Relaxed structures from a DFT study of interstitial H in Si3N4 (P63/m)

They can include metastable forms, forms that only their symmetry keeps from distorting, and reference structures, such as a clean host or a free molecule. Many lattices were held, and may come from another functional. Learned potentials proposed many of the starting structures, and made any amorphous part.

A supercell with the defect (1 H, 48 N and 36 Si atoms, charge +1), relaxed in HSE06:
85
Lattice="3.8027 -6.5865 -5.8122 3.8027 6.5865 -5.8122 7.6055 0 5.8122" pbc="T T T"
N 6.226 -1.973 -9.446
N 9.992 -0.203 -9.446
N 6.585 2.182 -9.444
Si 5.392 -1.522 -7.992
Si 10.001 -1.144 -7.983
Si 7.397 2.673 -7.997
Si 7.812 -2.671 -6.533
N 6.227 -1.973 -6.539
N 10.005 -0.207 -6.539
Si 5.17 1.145 -6.542
Si 9.828 1.518 -6.546
N 6.58 2.176 -6.546
N 5.175 -4.618 -5.086
Si 3.59 -3.91 -5.087
N 3.803 -2.195 -5.071
N 8.622 -2.172 -5.084
N 11.408 -2.196 -5.112
Si 5.394 -1.523 -5.087
Si 12.998 -1.519 -5.084
Si 10.027 -1.157 -5.084
N 5.215 0.205 -5.086
N 12.821 0.205 -5.085
N 8.988 1.959 -5.088
Si 7.392 2.579 -5.1
N 4.808 4.41 -5.088
Si 6.143 5.482 -5.099
N 7.605 4.391 -4.955
H 7.606 4.393 -3.881
Si 6.014 -5.052 -3.633
N 7.606 -4.388 -3.634
N 10.39 -4.406 -3.634
Si 7.817 -2.67 -3.631
N 6.225 -1.975 -3.632
N 2.4 -0.207 -3.632
N 10.004 -0.209 -3.634
Si 5.171 1.148 -3.634
Si 12.793 1.152 -3.632
Si 9.827 1.511 -3.628
N 3.801 2.194 -3.634
N 6.588 2.168 -3.634
N 11.411 2.194 -3.634
Si 4 3.907 -3.628
N 10.039 4.621 -3.634
N 7.605 4.391 -2.254
N 5.179 -4.616 -2.178
Si 11.197 -3.909 -2.18
N 8.625 -2.173 -2.179
N 11.408 -2.196 -2.182
Si 5.395 -1.517 -2.185
Si 2.419 -1.155 -2.185
Si 10.03 -1.155 -2.179
N 5.212 0.206 -2.178
N 12.819 0.204 -2.18
N 8.984 1.968 -2.18
Si 7.399 2.646 -2.171
N 4.817 4.409 -2.179
Si 9.22 5.084 -2.171
N 3.803 -2.195 -2.115
Si 8.992 -5.43 -0.721
N 7.61 -4.392 -0.727
N 10.389 -4.407 -0.727
Si 7.831 -2.682 -0.729
N 6.233 -1.977 -0.733
N 2.398 -0.2 -0.733
N 10.003 -0.207 -0.727
Si 5.179 1.166 -0.734
Si 2.21 1.537 -0.729
Si 9.815 1.515 -0.721
N 3.802 2.2 -0.727
N 6.586 2.181 -0.727
N 11.405 2.193 -0.727
Si 11.612 3.903 -0.733
N 10.029 4.612 -0.727
N 8.623 -2.172 0.727
Si 5.478 -1.474 0.713
Si 10.03 -1.154 0.725
N 5.218 0.217 0.724
N 8.978 1.967 0.728
Si 7.397 2.676 0.728
Si 7.829 -2.682 2.179
Si 5.186 1.169 2.184
Si 9.813 1.519 2.181
N 8.624 -2.176 3.635
N 5.212 0.21 3.633
N 8.978 1.97 3.632

A supercell with the defect (1 H, 48 N and 36 Si atoms, charge +1), relaxed in PBEsol:
85
Lattice="3.8027 -6.5865 -5.8122 3.8027 6.5865 -5.8122 7.6055 0 5.8122" pbc="T T T"
N 6.235 -1.984 -9.445
N 9.998 -0.19 -9.445
N 6.571 2.181 -9.445
Si 5.399 -1.536 -7.992
Si 10.007 -1.128 -7.981
Si 7.382 2.675 -7.998
Si 7.827 -2.673 -6.534
N 6.235 -1.985 -6.539
N 10.01 -0.193 -6.537
Si 5.163 1.133 -6.543
Si 9.821 1.534 -6.546
N 6.565 2.177 -6.546
N 5.165 -4.61 -5.088
Si 3.575 -3.908 -5.087
N 3.803 -2.195 -5.07
N 8.635 -2.169 -5.085
N 11.408 -2.195 -5.116
Si 5.4 -1.537 -5.087
Si 13.004 -1.532 -5.083
Si 10.035 -1.145 -5.082
N 5.214 0.192 -5.088
N 12.818 0.192 -5.086
N 8.979 1.972 -5.09
Si 7.377 2.59 -5.1
N 4.824 4.412 -5.089
Si 6.16 5.49 -5.099
N 7.605 4.391 -4.948
H 7.605 4.39 -3.834
Si 6.008 -5.039 -3.635
N 7.606 -4.389 -3.635
N 10.376 -4.409 -3.634
Si 7.831 -2.672 -3.633
N 6.233 -1.987 -3.632
N 2.407 -0.194 -3.632
N 10.008 -0.195 -3.633
Si 5.164 1.136 -3.635
Si 12.784 1.141 -3.633
Si 9.82 1.527 -3.629
N 3.801 2.194 -3.635
N 6.575 2.167 -3.633
N 11.41 2.195 -3.635
Si 4.017 3.906 -3.629
N 10.047 4.61 -3.633
N 7.605 4.391 -2.265
N 5.168 -4.607 -2.18
Si 11.182 -3.908 -2.18
N 8.637 -2.169 -2.181
N 11.408 -2.196 -2.183
Si 5.401 -1.532 -2.185
Si 2.428 -1.143 -2.185
Si 10.039 -1.143 -2.179
N 5.209 0.193 -2.18
N 12.817 0.191 -2.182
N 8.975 1.979 -2.18
Si 7.382 2.644 -2.17
N 4.831 4.412 -2.18
Si 9.229 5.07 -2.169
N 3.803 -2.195 -2.112
Si 8.983 -5.442 -0.722
N 7.61 -4.392 -0.729
N 10.375 -4.408 -0.727
Si 7.845 -2.682 -0.73
N 6.24 -1.991 -0.734
N 2.406 -0.187 -0.734
N 10.009 -0.194 -0.727
Si 5.169 1.152 -0.734
Si 2.203 1.549 -0.731
Si 9.81 1.529 -0.722
N 3.802 2.199 -0.729
N 6.571 2.179 -0.725
N 11.406 2.193 -0.729
Si 11.629 3.901 -0.734
N 10.038 4.6 -0.725
N 8.635 -2.167 0.725
Si 5.477 -1.493 0.713
Si 10.039 -1.141 0.725
N 5.211 0.203 0.722
N 8.969 1.977 0.726
Si 7.382 2.677 0.729
Si 7.843 -2.683 2.177
Si 5.177 1.155 2.183
Si 9.807 1.532 2.179
N 8.636 -2.172 3.633
N 5.207 0.197 3.632
N 8.969 1.979 3.631

A supercell with the defect (1 H, 48 N and 36 Si atoms, charge +1), relaxed in RPBE:
85
Lattice="3.8027 -6.5865 -5.8122 3.8027 6.5865 -5.8122 7.6055 0 5.8122" pbc="T T T"
N 6.235 -1.979 -9.445
N 9.993 -0.192 -9.444
N 6.575 2.179 -9.444
Si 5.399 -1.533 -7.991
Si 10.007 -1.131 -7.981
Si 7.384 2.673 -7.998
Si 7.825 -2.671 -6.534
N 6.236 -1.98 -6.539
N 10.005 -0.195 -6.537
Si 5.164 1.134 -6.543
Si 9.822 1.531 -6.547
N 6.569 2.173 -6.547
N 5.165 -4.615 -5.088
Si 3.577 -3.91 -5.087
N 3.803 -2.195 -5.069
N 8.631 -2.166 -5.085
N 11.408 -2.195 -5.112
Si 5.4 -1.534 -5.087
Si 13.004 -1.53 -5.082
Si 10.033 -1.146 -5.082
N 5.218 0.194 -5.088
N 12.822 0.194 -5.086
N 8.979 1.968 -5.089
Si 7.379 2.582 -5.1
N 4.819 4.414 -5.089
Si 6.152 5.492 -5.1
N 7.605 4.391 -4.954
H 7.605 4.391 -3.865
Si 6.008 -5.042 -3.635
N 7.606 -4.389 -3.635
N 10.38 -4.411 -3.633
Si 7.829 -2.671 -3.632
N 6.234 -1.983 -3.632
N 2.402 -0.196 -3.632
N 10.004 -0.197 -3.632
Si 5.166 1.137 -3.635
Si 12.786 1.142 -3.633
Si 9.821 1.523 -3.628
N 3.801 2.194 -3.635
N 6.579 2.163 -3.633
N 11.411 2.195 -3.635
Si 4.014 3.907 -3.628
N 10.048 4.615 -3.632
N 7.605 4.391 -2.251
N 5.168 -4.611 -2.179
Si 11.184 -3.909 -2.179
N 8.633 -2.166 -2.181
N 11.408 -2.196 -2.182
Si 5.401 -1.529 -2.185
Si 2.426 -1.145 -2.185
Si 10.036 -1.144 -2.179
N 5.213 0.195 -2.179
N 12.821 0.193 -2.182
N 8.975 1.975 -2.18
Si 7.385 2.646 -2.169
N 4.827 4.414 -2.18
Si 9.227 5.072 -2.169
N 3.802 -2.195 -2.111
Si 8.986 -5.441 -0.722
N 7.61 -4.392 -0.728
N 10.379 -4.411 -0.727
Si 7.844 -2.681 -0.73
N 6.241 -1.986 -0.734
N 2.401 -0.188 -0.734
N 10.005 -0.196 -0.726
Si 5.172 1.154 -0.734
Si 2.203 1.547 -0.731
Si 9.81 1.526 -0.722
N 3.802 2.2 -0.728
N 6.575 2.176 -0.725
N 11.406 2.193 -0.728
Si 11.626 3.902 -0.734
N 10.039 4.605 -0.724
N 8.631 -2.164 0.725
Si 5.483 -1.487 0.713
Si 10.036 -1.143 0.726
N 5.215 0.206 0.723
N 8.969 1.972 0.727
Si 7.384 2.676 0.73
Si 7.841 -2.681 2.178
Si 5.179 1.156 2.184
Si 9.807 1.529 2.18
N 8.633 -2.17 3.633
N 5.211 0.199 3.632
N 8.968 1.974 3.631
